Relaxed surfaces of Cs2Ti9Bi6Pb5 (R3m)

Miller indices refer to the conventional cell with roughly a = 5.8 Å, c = 60.5 Å. A slab's termination, or an adsorbate's site, needn't be the most stable one. Unless it was free, the lattice is the bulk crystal's, which may come from another functional.

A (0001) slab (6 Bi, 2 Cs, 5 Pb and 9 Ti atoms, net moment 0.2 μB), relaxed in r2SCAN+rVV10 with the first 9 atoms held:
22
Lattice="5.833 0 0 -2.9165 5.0515 0 0 0 34.1605" pbc="T T F"
Bi 0 0 12.362
Pb 2.916 1.684 14.615
Pb 0 3.368 14.616
Bi 0 0 17.023
Ti 2.916 0 17.035
Ti -1.458 2.526 17.035
Ti 1.458 2.526 17.035
Pb 2.916 1.684 19.461
Pb 0 3.368 19.462
Cs 0 0 8.161
Bi 2.916 1.684 9.831
Bi 0 3.368 9.831
Ti 2.916 0 12.189
Ti -1.458 2.526 12.189
Ti 1.458 2.526 12.189
Pb 0 0 21.714
Ti 2.916 0 21.887
Ti -1.458 2.526 21.887
Ti 1.458 2.526 21.887
Bi 2.916 1.684 24.257
Bi 0 3.368 24.257
Cs 0 0 25.938

A (10-11) slab (18 Bi, 6 Cs, 15 Pb and 27 Ti atoms, net moment 2.3 μB), relaxed in r2SCAN+rVV10 with the first 26 atoms held:
66
Lattice="5.833 0 0 -2.9165 20.2265 0 0 0 31.094" pbc="T T F"
Ti 0 20.218 12.835
Bi 2.916 20.206 12.836
Ti 0 15.39 13.241
Bi 2.916 15.562 13.224
Cs 2.916 11.404 13.571
Bi 2.916 7.323 13.912
Pb 2.916 2.55 14.311
Pb 0 17.947 14.714
Ti 1.456 5.04 14.949
Ti 4.377 5.04 14.949
Bi 0 13.176 15.113
Ti 1.458 0.202 15.352
Ti 4.375 0.202 15.352
Bi 0 7.477 15.589
Ti -1.456 15.6 15.754
Ti 1.456 15.6 15.754
Pb 0 2.69 15.989
Pb 2.916 18.087 16.392
Bi 2.916 13.333 16.79
Cs 2.916 9.317 17.125
Pb 2.916 5.088 17.478
Ti 0 5.25 17.462
Ti 0 0.412 17.869
Bi 2.916 0.4 17.87
Ti 2.916 15.81 18.275
Bi 0 15.982 18.258
Cs 0 10.965 8.07
Bi 0 15.157 8.198
Ti 2.916 15.064 8.44
Bi 0 6.722 8.679
Pb 0 2.12 9.498
Pb 2.916 17.635 9.662
Bi 2.916 12.707 9.93
Ti 1.426 4.589 9.975
Ti 4.407 4.589 9.975
Bi 2.916 7.053 10.124
Ti -1.465 20.016 10.418
Ti 1.465 20.016 10.418
Ti -1.446 15.172 10.711
Ti 1.446 15.172 10.711
Pb 2.916 2.268 10.978
Pb 0 17.665 11.331
Bi 0 12.859 11.672
Cs 0 8.8 11.954
Ti 2.916 4.873 12.388
Pb 0 4.717 12.473
Cs 0 11.916 18.735
Bi 0 7.789 18.984
Pb 0 3 19.321
Pb 2.916 18.394 19.764
Ti 1.476 5.503 19.994
Ti 4.357 5.503 19.994
Ti 1.478 0.65 20.379
Ti 4.355 0.65 20.379
Bi 2.916 13.644 20.549
Ti -1.386 16.086 20.695
Ti 1.386 16.086 20.695
Bi 2.916 7.99 20.786
Pb 2.916 3.149 21.072
Pb 0 18.486 21.44
Bi 0 13.938 21.997
Ti 2.916 5.677 22.309
Pb 0 5.583 22.505
Cs 0 9.861 22.589
Ti 2.916 0.813 22.664
Bi 0 0.91 22.874

A (01-12) slab (18 Bi, 6 Cs, 15 Pb and 27 Ti atoms, net moment 4.5 μB), relaxed in r2SCAN+rVV10 with the first 25 atoms held:
66
Lattice="5.833 0 0 0 20.4357 0 0 0 30.86" pbc="T T F"
Bi 0 6.568 12.705
Ti 0 19.595 13.174
Bi 2.916 19.583 13.172
Bi 0 12.208 13.648
Pb 2.916 3.787 13.948
Ti 0 3.948 13.972
Pb 0 16.931 14.437
Cs 2.916 7.972 14.647
Ti 1.456 14.4 14.866
Ti 4.377 14.4 14.866
Pb 0 1.276 15.235
Bi 2.916 11.948 15.311
Ti 1.458 19.178 15.666
Ti 4.375 19.178 15.666
Bi 0 5.999 16.024
Pb 2.916 16.653 16.097
Ti 1.46 3.531 16.467
Ti 4.373 3.531 16.467
Cs 0 10.038 16.699
Pb 2.916 0.997 16.896
Ti 2.916 13.983 17.361
Bi 0 14.154 17.387
Bi 2.916 5.735 17.688
Bi 0 18.75 18.155
Ti 2.916 18.762 18.157
Bi 0 0.01 8.228
Ti 2.916 20.342 8.434
Bi 2.916 13.183 8.559
Cs 0 8.638 8.867
Pb 0 4.621 8.966
Ti 2.916 4.728 9.167
Pb 2.916 17.698 9.443
Bi 0 12.784 9.984
Ti 1.5 15.242 9.997
Ti 4.333 15.242 9.997
Pb 2.916 2.116 10.203
Ti 1.477 20.007 10.695
Ti 4.356 20.007 10.695
Bi 2.916 6.918 10.852
Pb 0 17.484 11.126
Ti 1.476 4.385 11.467
Ti 4.357 4.385 11.467
Cs 2.916 10.891 11.657
Pb 0 1.84 11.936
Ti 0 14.763 12.389
Bi 2.916 14.939 12.455
Bi 2.916 11.31 18.731
Pb 0 3.01 18.899
Ti 2.916 3.161 18.989
Pb 2.916 16.098 19.439
Cs 0 7.101 19.7
Ti 1.472 13.562 19.865
Ti 4.361 13.562 19.865
Pb 2.916 0.455 20.195
Bi 0 11.054 20.48
Ti 1.457 18.373 20.549
Ti 4.376 18.373 20.549
Pb 0 15.943 21.082
Ti 1.426 2.694 21.376
Ti 4.407 2.694 21.376
Bi 2.916 5.165 21.385
Pb 0 0.19 21.65
Ti 0 13.3 22.132
Bi 2.916 13.411 22.381
Cs 2.916 9.411 22.485
Bi 0 4.748 22.794

A (11-20) slab (24 Bi, 8 Cs, 20 Pb and 36 Ti atoms, net moment 4.9 μB), relaxed in r2SCAN+rVV10:
88
Lattice="10.103 0 0 3.3677 20.1563 0 0 0 28.046" pbc="T T F"
Ti 2.489 4.763 8.497
Ti 10.967 15.304 8.516
Ti 7.499 0.064 8.617
Bi 1.438 7.217 9.248
Cs 4.804 8.887 9.166
Cs 8.659 11.36 9.188
Bi 12.099 12.884 9.283
Bi 8.242 6.985 9.386
Bi 5.187 13.139 9.418
Pb 11.828 17.761 9.507
Pb 8.387 2.501 9.643
Pb 1.694 2.343 9.66
Pb 5.078 4.659 9.672
Ti 10.099 4.796 9.701
Bi 8.46 15.495 9.678
Bi 8.353 20.12 9.74
Ti 10.051 0.052 9.772
Ti 3.39 15.345 9.784
Pb 4.948 17.781 9.896
Ti 2.537 0.014 11.147
Ti 7.561 4.831 11.083
Ti 2.508 4.948 11.08
Ti 11.004 15.199 11.117
Ti 5.92 15.319 11.08
Ti 7.557 -0.002 11.175
Bi 6.693 7.312 12.4
Cs 10.08 8.842 12.428
Bi 3.376 7.285 12.53
Cs 3.404 11.314 12.463
Bi 6.772 12.857 12.45
Bi 10.095 0.029 12.59
Pb 6.702 2.45 12.634
Pb 3.342 2.486 12.609
Pb 10.111 4.766 12.569
Ti 5.041 4.913 12.582
Bi 10.114 12.868 12.557
Ti 8.439 15.248 12.567
Bi 3.421 15.391 12.594
Pb 10.156 17.687 12.59
Ti 8.383 20.15 12.621
Pb 6.766 17.706 12.661
Ti 7.569 -0.001 13.995
Ti 7.56 4.944 13.983
Ti 5.945 15.212 14.028
Ti 10.997 15.212 14.018
Ti 2.517 -0.001 14.051
Ti 2.508 4.944 14.063
Pb 1.65 2.45 15.412
Pb 8.393 2.486 15.437
Pb 11.817 17.706 15.385
Ti 13.434 20.15 15.425
Bi 5.044 0.029 15.455
Pb 5.06 4.766 15.477
Ti 10.093 4.913 15.464
Bi 8.427 7.285 15.516
Bi 5.062 12.868 15.489
Ti 3.388 15.248 15.479
Bi 8.472 15.391 15.452
Pb 5.104 17.687 15.456
Bi 1.642 7.312 15.646
Cs 5.029 8.842 15.618
Cs 8.456 11.314 15.583
Bi 11.823 12.857 15.596
Ti 2.505 -0.002 16.871
Ti 7.589 0.014 16.899
Ti 5.952 15.199 16.929
Ti 2.51 4.831 16.963
Ti 7.559 4.948 16.966
Ti 10.971 15.319 16.966
Pb 9.999 17.781 18.15
Ti 4.999 0.052 18.274
Ti 5.047 4.796 18.345
Ti 8.441 15.345 18.262
Bi 13.404 20.12 18.306
Pb 6.746 2.343 18.386
Pb 3.336 2.501 18.403
Pb 10.129 4.659 18.374
Bi 3.408 15.495 18.367
Pb 6.777 17.761 18.539
Bi 10.238 13.139 18.628
Bi 3.191 6.985 18.66
Bi 6.489 7.217 18.798
Bi 7.047 12.884 18.762
Cs 9.855 8.887 18.88
Cs 3.607 11.36 18.858
Ti 2.447 0.064 19.429
Ti 7.54 4.763 19.549
Ti 5.916 15.304 19.53

A (11-23) slab (24 Bi, 8 Cs, 20 Pb and 36 Ti atoms, net moment 5.4 μB), relaxed in r2SCAN+rVV10 with the first 36 atoms held:
88
Lattice="10.103 0 0 -1.6838 20.3662 0 0 0 29.3149" pbc="T T F"
Ti 2.525 2.916 12.466
Ti 7.576 2.917 12.461
Ti 8.417 13.474 12.518
Bi 3.368 13.645 12.542
Pb 0 15.874 12.865
Pb 6.735 15.875 12.865
Bi 3.368 18.257 13.21
Ti 8.419 18.269 13.211
Pb 1.684 0.305 13.559
Pb 8.419 0.306 13.559
Pb 5.052 2.547 13.883
Ti 0.002 2.708 13.907
Ti 0.843 13.265 13.963
Ti 5.895 13.266 13.959
Bi 8.419 5.045 14.245
Bi 1.684 5.059 14.247
Cs 5.052 6.747 14.491
Ti 0.842 18.061 14.655
Ti 5.893 18.061 14.655
Cs 8.419 9.098 14.831
Bi 1.684 10.719 15.066
Bi 5.052 10.735 15.068
Ti 2.525 2.499 15.348
Ti 7.576 2.499 15.352
Ti 3.365 13.057 15.404
Bi 8.419 13.227 15.429
Pb 1.684 15.458 15.751
Pb 5.052 15.457 15.751
Bi 8.419 17.84 16.096
Ti 3.368 17.852 16.098
Pb 1.684 20.254 16.445
Pb 5.052 20.253 16.445
Pb 0 2.13 16.77
Ti 5.054 2.29 16.793
Ti 0.843 12.848 16.845
Ti 5.895 12.848 16.849
Ti 0.807 14.246 8.519
Cs 8.381 10.36 8.612
Bi 1.855 11.695 8.909
Bi 5.024 11.918 9.013
Ti 5.944 18.883 9.276
Ti 3.325 14.03 9.749
Bi 8.398 14.173 9.693
Ti 2.514 3.192 9.874
Pb 5.044 16.303 9.888
Pb 1.713 16.472 9.96
Ti 3.435 18.721 10.416
Bi 8.482 18.677 10.364
Pb 3.345 0.625 10.601
Pb 6.766 0.801 10.663
Pb -0.066 2.965 11.016
Ti 5.018 3.029 11.039
Bi 6.733 5.241 10.984
Ti 5.872 13.756 11.027
Bi 3.503 5.487 11.1
Ti 0.849 13.679 11.062
Cs -0.023 6.975 11.326
Cs 3.435 9.549 11.675
Ti 0.829 18.492 11.764
Ti 5.914 18.483 11.813
Bi -0.002 11.134 12.125
Bi 6.727 11.162 12.075
Bi 6.717 4.623 17.194
Bi 3.333 4.619 17.26
Ti 0.865 17.642 17.505
Ti 5.885 17.626 17.544
Cs -0.111 6.316 17.706
Cs 3.412 8.867 18.01
Bi -0.021 10.452 18.166
Ti 8.401 12.732 18.191
Ti 2.512 1.994 18.287
Ti 7.582 2.09 18.29
Bi 6.914 10.258 18.284
Bi 3.353 12.858 18.299
Pb 0.015 14.961 18.699
Pb 6.784 15.154 18.703
Bi 3.436 17.412 18.944
Ti 8.497 17.432 18.901
Pb 6.737 19.679 19.342
Ti 5.882 12.592 19.425
Pb 0.02 19.842 19.408
Pb 4.998 1.603 19.622
Ti -0.028 1.739 19.627
Ti 0.899 17.255 20.043
Bi 1.789 3.873 20.242
Bi 8.631 4.03 20.493
Cs 5.222 5.505 20.668
Ti 7.558 1.505 20.825

A (11-29) slab (24 Bi, 8 Cs, 20 Pb and 36 Ti atoms, net moment 7.1 μB), relaxed in r2SCAN+rVV10 with the first 53 atoms held:
88
Lattice="10.103 0 0 -1.6838 21.9734 0 0 0 31.4859" pbc="T T F"
Ti 3.365 5.908 12.458
Bi 8.419 6.066 12.527
Pb 0 13.739 12.678
Pb 6.735 13.74 12.678
Ti 0.842 10.933 13.05
Ti 5.893 10.933 13.05
Pb 1.684 8.133 13.424
Pb 5.052 8.132 13.424
Cs 3.368 1.078 13.541
Pb 3.368 15.818 13.58
Ti 8.422 15.967 13.645
Ti 0.843 5.328 13.794
Ti 5.895 5.327 13.798
Bi 0 2.595 14.199
Bi 6.735 2.58 14.193
Bi 8.419 10.341 14.382
Ti 3.368 10.352 14.387
Bi 0 18.146 14.591
Bi 6.735 18.133 14.585
Ti 0.841 15.387 14.981
Ti 5.892 15.386 14.985
Ti 8.417 4.747 15.133
Bi 3.368 4.905 15.202
Cs 3.368 19.71 15.27
Pb 1.684 12.579 15.354
Pb 5.052 12.578 15.353
Ti 0.842 9.772 15.725
Ti 5.893 9.772 15.725
Pb 0 6.971 16.099
Pb 6.735 6.972 16.099
Cs 6.735 21.89 16.216
Pb 8.419 14.657 16.256
Ti 3.37 14.806 16.32
Ti 0.843 4.165 16.473
Ti 5.895 4.167 16.469
Bi 1.684 1.418 16.868
Bi 5.052 1.434 16.875
Bi 3.368 9.18 17.058
Ti 8.419 9.191 17.063
Bi 1.684 16.972 17.261
Bi 5.052 16.985 17.266
Ti 0.841 14.224 17.66
Ti 5.892 14.226 17.656
Ti 3.365 3.585 17.809
Bi 8.419 3.744 17.877
Cs 8.419 18.549 17.945
Pb 0 11.417 18.029
Pb 6.735 11.418 18.029
Ti 0.842 8.61 18.4
Ti 5.893 8.61 18.4
Pb 1.684 5.811 18.775
Pb 5.052 5.81 18.774
Pb 3.368 13.496 18.931
Cs 3.434 3.846 7.97
Bi 6.943 5.118 8.51
Bi 0.01 5.238 8.728
Ti 5.876 7.674 8.793
Ti 8.39 7.15 9.923
Bi 3.361 7.313 9.914
Pb -0.016 9.315 10.645
Cs 8.402 2.279 10.709
Ti 0.87 11.952 10.697
Pb 6.758 9.454 10.764
Ti 5.906 6.478 11.106
Ti 0.828 6.573 11.104
Bi 1.646 3.79 11.426
Bi 5.043 3.756 11.489
Bi 3.422 11.501 11.744
Ti 8.452 11.526 11.782
Ti 5.94 16.41 12.581
Ti 0.828 3.141 18.868
Ti 8.392 13.647 18.986
Ti 3.349 8.037 19.637
Bi 8.463 8.019 19.685
Bi 6.715 15.749 20.016
Bi -0.008 15.783 19.995
Ti 5.843 12.986 20.386
Ti 0.814 13.051 20.368
Ti 5.902 7.63 20.73
Pb 1.604 10.069 20.736
Pb 4.983 10.27 20.715
Cs 3.371 17.188 20.818
Pb 8.317 12.257 21.545
Ti 3.279 12.351 21.595
Ti 0.763 11.857 22.689
Bi 5.048 14.109 22.87
Bi 1.818 14.409 22.962
Cs 8.407 15.707 23.504

A (10-17) slab (18 Bi, 6 Cs, 15 Pb and 27 Ti atoms, net moment 4.1 μB), relaxed in r2SCAN+rVV10 with the first 46 atoms held:
66
Lattice="5.833 0 0 -2.9165 23.3497 0 0 0 33.8273" pbc="T T F"
Ti -1.458 11.867 12.559
Ti 1.458 11.867 12.559
Bi 0 20.221 12.551
Bi 0 6.559 12.738
Ti 2.916 6.411 12.827
Pb 2.916 9.354 13.054
Bi 2.916 21.083 13.997
Pb 0 10.203 14.508
Ti -1.46 18.609 14.471
Ti 1.46 18.609 14.471
Cs 2.916 0.056 14.59
Ti 0 13.142 14.74
Bi 2.916 13.132 14.746
Cs 0 2.957 14.844
Ti 1.46 7.684 15.004
Ti 4.373 7.684 15.004
Pb 0 16.088 14.968
Bi 2.916 5.22 15.471
Pb 2.916 16.937 16.422
Ti 2.916 19.882 16.648
Pb 0 19.743 16.732
Bi 0 6.085 16.916
Ti -1.458 14.417 16.92
Ti 1.458 14.417 16.92
Bi 2.916 22.771 16.911
Bi 2.916 9.109 17.098
Ti 0 8.961 17.188
Pb 0 11.904 17.415
Bi 2.916 0.284 18.358
Ti -1.456 21.159 18.831
Ti 1.456 21.159 18.831
Pb 2.916 12.753 18.869
Cs 0 2.606 18.95
Bi 0 15.682 19.107
Ti 2.916 15.692 19.1
Cs 2.916 5.507 19.205
Pb 2.916 18.638 19.329
Ti 1.456 10.234 19.365
Ti 4.377 10.234 19.365
Bi 0 7.77 19.832
Pb 0 19.487 20.783
Ti 0 22.432 21.008
Pb 2.916 22.293 21.092
Bi 2.916 8.635 21.277
Ti -1.458 16.967 21.281
Ti 1.458 16.967 21.281
Bi 2.916 17.355 8.117
Bi 0 18.275 9.272
Cs 2.916 20.69 10.085
Ti -1.5 16.008 10.201
Ti 1.5 16.008 10.201
Pb 2.916 13.574 10.766
Pb 0 14.373 12.096
Ti 0 17.344 12.264
Pb 2.916 17.227 12.392
Bi 0 11.615 21.414
Ti 2.916 11.478 21.548
Pb 2.916 14.467 21.768
Pb 0 15.296 23.291
Ti 0 18.117 23.274
Bi 2.916 18.29 23.413
Ti -1.408 12.8 23.602
Ti 1.408 12.8 23.602
Cs 0 8.157 23.715
Bi 2.916 10.544 24.54
Bi 0 11.462 25.708

A (01-15) slab (18 Bi, 6 Cs, 15 Pb and 27 Ti atoms, net moment 3.1 μB), relaxed in r2SCAN+rVV10 with the first 36 atoms held:
66
Lattice="5.833 0 0 2.9165 21.844 0 0 0 32.8208" pbc="T T F"
Cs 2.916 2.396 12.858
Bi 5.833 6.748 12.851
Pb 5.833 16.936 13.457
Ti 4.377 19.501 13.617
Ti 7.289 19.501 13.617
Bi 5.833 0.161 13.749
Bi 2.916 14.037 14.071
Ti 5.833 14.048 14.075
Bi 2.916 6.115 14.412
Ti 1.456 8.604 14.538
Ti 4.377 8.604 14.538
Pb 5.833 11.167 14.697
Cs 5.833 3.94 15.328
Bi 5.833 21.369 15.308
Pb 2.916 18.378 15.884
Ti 5.833 18.529 15.944
Pb 2.916 10.517 16.25
Ti 4.375 13.075 16.406
Ti 7.291 13.075 16.406
Pb 5.833 15.639 16.565
Ti 2.916 7.63 16.871
Bi 5.833 7.79 16.936
Cs 5.833 0.449 17.519
Bi 2.916 4.802 17.512
Pb 2.916 14.989 18.118
Ti 4.373 17.554 18.278
Ti 7.293 17.554 18.278
Bi 5.833 20.058 18.41
Ti 2.916 12.101 18.737
Bi 5.833 12.09 18.732
Bi 5.833 4.168 19.073
Ti 1.46 6.657 19.199
Ti 4.373 6.657 19.199
Pb 2.916 9.22 19.358
Cs 2.916 1.993 19.989
Bi 2.916 19.422 19.97
Bi 2.916 9.095 8.04
Bi 5.833 8.295 9.321
Ti 1.514 10.627 10.007
Ti 4.319 10.627 10.007
Pb 2.916 13.134 10.239
Cs 2.916 6.113 10.414
Pb 5.833 20.421 11.266
Ti 2.916 20.347 11.489
Pb 5.833 12.497 11.62
Ti 4.369 15.019 11.847
Ti 7.297 15.019 11.847
Pb 2.916 17.529 11.87
Ti 5.833 9.549 12.202
Bi 2.916 9.693 12.313
Pb 5.833 16.455 20.512
Ti 2.916 16.612 20.638
Pb 5.833 8.581 20.903
Ti 4.394 11.127 21.059
Ti 7.272 11.127 21.059
Pb 2.916 13.681 21.188
Ti 5.833 5.777 21.338
Bi 2.916 5.851 21.584
Cs 5.833 20.072 22.396
Pb 5.833 13.05 22.79
Ti 4.427 15.535 22.847
Ti 7.239 15.535 22.847
Ti 5.833 10.254 23.191
Bi 2.916 10.104 23.349
Bi 2.916 17.877 23.513
Bi 5.833 17.11 24.782

A (10-14) slab (18 Bi, 6 Cs, 15 Pb and 27 Ti atoms, net moment 6.4 μB), relaxed in r2SCAN+rVV10 with the first 34 atoms held:
66
Lattice="5.833 0 0 0 21.2519 0 0 0 32.1251" pbc="T T F"
Bi 0 10.138 12.761
Ti 1.456 12.646 12.81
Ti 4.377 12.646 12.81
Pb 2.916 15.213 12.841
Bi 2.916 4.168 12.981
Bi 0 18.03 13.675
Ti 2.916 18.042 13.671
Bi 2.916 10.688 14.353
Ti 1.456 2.195 14.529
Ti 4.377 2.195 14.529
Pb 2.916 20.878 14.499
Bi 0 4.714 14.574
Ti 2.916 13.447 15.209
Bi 0 13.61 15.152
Cs 2.916 6.866 15.63
Pb 2.916 16.281 16.035
Pb 0 0.158 16.096
Ti 1.458 18.842 16.067
Ti 4.375 18.842 16.067
Cs 0 9.653 16.474
Ti 0 2.995 16.921
Pb 2.916 2.841 16.975
Bi 2.916 11.739 17.552
Ti 1.46 14.247 17.601
Ti 4.373 14.247 17.601
Pb 0 16.814 17.632
Bi 0 5.769 17.772
Ti 0 19.643 18.462
Bi 2.916 19.631 18.466
Bi 0 12.289 19.144
Pb 0 1.227 19.29
Ti 1.46 3.796 19.32
Ti 4.373 3.796 19.32
Bi 2.916 6.315 19.365
Bi 0 2.233 8.012
Bi 2.916 2.916 9.324
Ti 1.411 0.522 9.818
Ti 4.422 0.522 9.818
Pb 0 19.27 9.923
Bi 2.916 12.091 10.312
Ti 0 11.997 10.621
Cs 0 4.967 10.695
Cs 2.916 8.32 11.191
Pb 0 14.783 11.231
Pb 2.916 19.795 11.338
Ti 1.456 17.259 11.379
Ti 4.377 17.259 11.379
Ti 2.916 1.417 12.096
Pb 0 1.258 12.216
Bi 2.916 15.201 19.884
Ti 0 15.015 20.009
Pb 0 17.907 20.811
Ti 1.478 20.454 20.848
Ti 4.355 20.454 20.848
Pb 2.916 1.783 20.927
Cs 0 8.218 20.88
Cs 2.916 11.523 21.415
Ti 2.916 4.532 21.518
Pb 0 4.435 21.76
Ti 1.517 15.908 22.272
Ti 4.316 15.908 22.272
Pb 2.916 18.408 22.468
Bi 0 13.53 22.794
Ti 2.916 21.159 23.039
Bi 0 0.041 23.212
Bi 2.916 14.211 24.115

A (11-26) slab (24 Bi, 8 Cs, 20 Pb and 36 Ti atoms, net moment 5.2 μB), relaxed in r2SCAN+rVV10 with the first 38 atoms held:
88
Lattice="10.103 0 0 3.3677 20.9833 0 0 0 30.2826" pbc="T T F"
Bi 8.419 1.248 12.942
Bi 1.684 1.262 12.945
Pb 6.735 12.165 13.065
Pb 10.103 12.165 13.064
Cs 5.052 2.9 13.42
Bi 3.368 14.478 13.734
Ti 8.419 14.489 13.737
Ti 5.892 19.559 13.684
Ti 10.944 19.557 13.688
Ti 5.895 9.43 13.789
Ti 10.946 9.429 13.793
Cs 8.419 5.182 14.08
Pb 6.735 16.821 14.412
Pb 10.103 16.82 14.412
Bi 1.684 6.755 14.535
Bi 5.052 6.771 14.54
Pb 3.368 18.997 15.042
Ti 5.893 14.084 15.138
Ti 10.945 14.084 15.138
Ti 8.422 19.153 15.087
Ti 3.365 9.024 15.192
Bi 8.419 9.19 15.24
Bi 3.368 0.438 15.743
Bi 6.735 0.451 15.747
Pb 5.052 11.354 15.866
Pb 11.787 11.355 15.866
Cs 10.103 2.089 16.221
Ti 3.368 13.678 16.539
Bi 8.419 13.667 16.535
Ti 5.892 18.747 16.49
Ti 10.944 18.748 16.485
Ti 5.895 8.618 16.595
Ti 10.946 8.62 16.591
Cs 3.368 4.371 16.882
Pb 5.052 16.009 17.213
Pb 11.787 16.01 17.213
Bi 6.735 5.944 17.337
Bi 10.103 5.961 17.341
Cs 8.48 7.168 8.228
Ti 10.919 11.157 8.547
Bi 1.881 8.591 8.551
Bi 5.048 8.695 8.782
Ti 3.339 10.757 9.736
Bi 8.405 10.896 9.698
Ti 5.943 15.652 9.932
Pb 5.054 13.001 10.177
Pb 11.83 13.155 10.28
Cs 3.238 6.025 11.045
Ti 10.953 10.234 10.986
Ti 5.871 10.318 10.972
Ti 3.441 15.33 11.034
Bi 8.487 15.305 10.979
Ti 10.974 20.225 11.196
Bi 6.66 7.588 11.634
Pb 11.82 17.579 11.561
Pb 5.073 17.749 11.599
Bi 10.068 7.585 11.716
Ti 10.938 14.922 12.334
Pb 8.373 19.796 12.257
Ti 8.392 9.826 12.398
Ti 5.915 14.905 12.381
Ti 3.37 19.967 12.353
Bi 3.363 9.988 12.459
Ti 8.418 8.24 17.873
Ti 5.882 13.24 17.943
Ti 10.962 13.266 17.897
Pb 8.405 18.19 17.854
Ti 3.357 18.344 17.874
Bi 3.358 8.402 18.024
Bi 5.089 20.593 18.617
Bi 11.792 20.55 18.61
Pb 10.099 10.428 18.723
Pb 6.793 10.61 18.741
Ti 5.899 7.959 19.077
Cs 5.16 1.073 19.348
Bi 3.429 12.828 19.289
Ti 8.483 12.865 19.254
Ti 5.87 17.914 19.325
Ti 10.898 17.87 19.355
Pb 6.695 15.007 20.037
Pb 10.11 15.19 20.06
Ti 10.987 12.537 20.35
Pb 3.273 17.306 20.598
Ti 8.348 17.364 20.636
Bi 10.105 19.219 21.739
Bi 6.868 19.575 21.728
Ti 5.826 17.005 21.774
Cs 10.078 0.03 22.069

A (02-27) slab (30 Bi, 10 Cs, 25 Pb and 45 Ti atoms, net moment 7.6 μB), relaxed in r2SCAN+rVV10 with the first 54 atoms held:
110
Lattice="5.833 0 0 2.9165 42.0005 0 0 0 31.7449" pbc="T T F"
Bi 2.916 30.349 13.039
Pb 2.916 19.305 13.318
Cs 2.916 7.541 13.387
Ti 1.458 16.739 13.445
Ti 4.375 16.739 13.445
Ti 2.916 37.739 13.445
Bi 5.833 37.728 13.442
Cs 5.833 26.024 13.528
Pb 5.833 14.18 13.574
Bi 5.833 3.151 13.858
Pb 2.916 34.945 14.382
Ti 5.833 11.379 14.512
Ti 4.373 32.38 14.508
Ti 7.293 32.38 14.508
Bi 2.916 11.546 14.558
Bi 2.916 23.901 14.662
Bi 5.833 29.893 14.659
Pb 2.916 0.243 14.762
Ti 5.833 0.399 14.805
Ti 4.377 21.398 14.809
Ti 7.289 21.398 14.809
Pb 5.833 18.832 14.934
Bi 5.833 8.64 15.463
Pb 2.916 39.596 15.742
Cs 2.916 27.832 15.811
Bi 2.916 16.019 15.866
Ti 5.833 16.03 15.869
Ti 4.375 37.03 15.869
Ti 7.291 37.03 15.869
Cs 2.916 4.315 15.953
Pb 5.833 34.471 15.998
Bi 5.833 23.442 16.282
Pb 5.833 13.236 16.807
Ti 1.456 10.671 16.933
Ti 4.377 10.671 16.933
Ti 5.833 31.671 16.936
Bi 2.916 31.837 16.982
Bi 5.833 2.192 17.086
Bi 2.916 8.183 17.084
Pb 2.916 20.534 17.186
Ti 5.833 20.691 17.229
Ti 4.377 41.69 17.233
Ti 7.289 41.69 17.233
Pb 5.833 39.123 17.358
Bi 5.833 28.931 17.887
Cs 5.833 6.123 18.236
Pb 5.833 17.887 18.167
Ti 1.458 15.321 18.294
Ti 4.375 15.321 18.294
Bi 2.916 36.31 18.29
Ti 5.833 36.322 18.294
Pb 2.916 12.762 18.422
Cs 2.916 24.607 18.377
Bi 2.916 1.733 18.706
Bi 5.833 32.156 7.997
Bi 2.916 31.503 9.349
Pb 5.833 36.416 9.742
Ti 4.428 33.9 9.777
Ti 7.238 33.9 9.777
Pb 5.833 1.68 9.916
Ti 2.916 1.697 10.126
Cs 5.833 5.691 10.297
Bi 2.916 10.186 10.543
Cs 5.833 29.457 10.695
Pb 5.833 40.96 10.842
Ti 4.376 38.472 11.129
Ti 7.29 38.472 11.129
Pb 2.916 35.936 11.176
Bi 5.833 9.646 11.914
Bi 2.916 3.709 12.043
Pb 2.916 14.631 12.102
Ti 2.916 33.061 12.077
Ti 1.498 12.095 12.166
Ti 4.335 12.095 12.166
Bi 5.833 33.216 12.172
Ti 1.483 1.135 12.358
Ti 4.35 1.135 12.358
Pb 5.833 22.025 12.362
Pb 2.916 40.577 12.517
Ti 2.916 22.038 12.592
Ti 2.916 10.025 19.162
Pb 5.833 33.536 19.184
Bi 5.833 10.128 19.404
Ti 4.387 30.948 19.352
Ti 7.279 30.948 19.352
Ti 1.487 19.97 19.587
Ti 4.346 19.97 19.587
Pb 2.916 40.844 19.569
Bi 2.916 28.382 19.65
Ti 5.833 41.017 19.671
Pb 2.916 17.47 19.776
Bi 5.833 22.433 19.836
Ti 2.916 14.7 20.499
Pb 5.833 38.156 20.56
Bi 5.833 14.583 20.697
Ti 4.359 35.606 20.699
Ti 7.307 35.606 20.699
Pb 2.916 33.075 20.777
Cs 5.833 2.64 21.047
Bi 2.916 21.888 21.183
Cs 5.833 26.529 21.418
Ti 2.916 30.358 21.587
Bi 5.833 30.533 21.837
Ti 4.322 40.182 21.989
Ti 7.344 40.182 21.989
Pb 2.916 37.702 22.218
Bi 2.916 0.58 22.398
Ti 2.916 34.96 22.912
Bi 5.833 34.81 23.077
Bi 2.916 41.955 23.742
